Relaxed structures from a DFT study of these cases:
- solid Si2I6; molecular crystal, 1 formula unit per primitive cell
- gaseous Si2I6; 1 formula unit per primitive cell

They can include metastable forms, forms that only their symmetry keeps from distorting, and reference structures, such as a clean host or a free molecule. Many lattices were held, and may come from another functional.

The crystal (Si2I6), relaxed in rev-vdW-DF2 with the lattice free:
{"group": "R-3", "cell": {"a": 7.172, "c": 22.063}, "sites": [["I", "18f", 0.0032, 0.6623, 0.7531], ["Si", "6c", 0, 0, 0.0532]]}
